Relaxed surfaces of KGeB3 (R-3m)

Miller indices refer to the conventional cell with roughly a = 5.3 Å, c = 17.1 Å. A slab's termination, or an adsorbate's site, needn't be the most stable one. Unless it was free, the lattice is the bulk crystal's, which may come from another functional.

A (0001) slab (18 B, 6 Ge and 6 K atoms), relaxed in r2SCAN:
30
Lattice="5.2237 0 0 -2.6118 4.5238 0 0 0 31.0312" pbc="T T F"
K 0 0 7.435
Ge 2.612 1.508 8.458
B -0.877 2.509 9.109
B 0.877 2.509 9.109
B 0 4.029 9.109
B 0 1.993 10.53
B -0.885 3.527 10.53
B 0.885 3.527 10.53
Ge 0 0 11.335
K 2.612 1.508 11.903
K 0 3.016 13.46
Ge 0 0 14
B 1.729 0.998 14.811
B 3.495 0.998 14.811
B 2.612 2.528 14.811
B 2.612 0.488 16.22
B 1.729 2.018 16.22
B 3.495 2.018 16.22
Ge 0 3.016 17.032
K 0 0 17.571
K 2.612 1.508 19.128
Ge 0 3.016 19.696
B 0 1.022 20.501
B -1.726 4.013 20.501
B 1.726 4.013 20.501
B 0.877 0.506 21.922
B 4.346 0.506 21.922
B 2.612 3.511 21.922
Ge 2.612 1.508 22.574
K 0 3.016 23.597

A (0 1 -1 11) slab (42 B, 14 Ge and 14 K atoms), relaxed in r2SCAN:
70
Lattice="5.2237 0 0 2.6118 17.5337 0 0 0 26.3504" pbc="T T F"
K 5.224 1.828 7.445
Ge 2.612 3.597 8.024
B 5.223 5.995 7.983
B 0.94 4.718 8.337
B 4.283 4.717 8.338
K 5.223 15.113 8.912
K 5.224 9.264 9.107
B 2.611 1.903 9.228
B 4.303 6.277 9.338
B 6.145 6.277 9.337
Ge 2.611 16.883 9.431
B 1.732 0.498 9.741
B 3.491 0.498 9.741
Ge 2.612 7.518 9.743
B 5.223 4.836 9.796
K 2.612 11.004 10.644
B 1.723 1.94 10.732
B 3.5 1.94 10.731
B 2.611 15.212 10.684
Ge 5.223 12.62 10.856
Ge 5.223 3.145 11.181
B 3.493 13.791 11.178
B 6.953 13.791 11.178
B 2.611 0.503 11.254
K 2.612 4.78 11.272
K 5.224 6.754 12.203
Ge 2.612 8.313 12.231
B 5.224 10.97 12.185
B 3.494 15.202 12.198
B 6.952 15.202 12.199
Ge 5.223 16.393 12.644
K 5.223 0.474 12.695
B 4.334 9.52 12.659
B 6.113 9.52 12.658
B 2.612 13.746 12.683
K 2.612 2.431 13.655
Ge 5.224 4.046 13.706
B 2.612 6.693 13.667
B 4.335 10.92 13.692
B 6.113 10.92 13.692
Ge 2.612 12.126 14.119
K 5.224 13.686 14.148
B 1.729 5.237 14.152
B 3.495 5.237 14.152
B 5.224 9.469 14.166
B 5.224 2.403 15.096
K 2.612 15.659 15.079
B 1.73 6.648 15.172
B 3.494 6.648 15.172
Ge 5.224 17.295 15.17
Ge 5.224 7.819 15.495
B 0.889 0.966 15.619
B 4.335 0.966 15.619
B 2.612 5.227 15.667
K 2.612 9.436 15.707
B 0.88 2.407 16.609
B 4.345 2.407 16.61
Ge 2.612 12.921 16.607
B 5.224 15.604 16.554
Ge 2.612 3.556 16.92
B 4.303 14.162 17.013
B 6.145 14.162 17.013
B 5.224 1.002 17.122
K 5.223 11.176 17.243
K 5.224 5.326 17.438
B 4.283 15.721 18.013
B 6.164 15.722 18.013
Ge 2.612 16.842 18.326
B 5.224 14.444 18.368
K 2.612 1.078 18.905
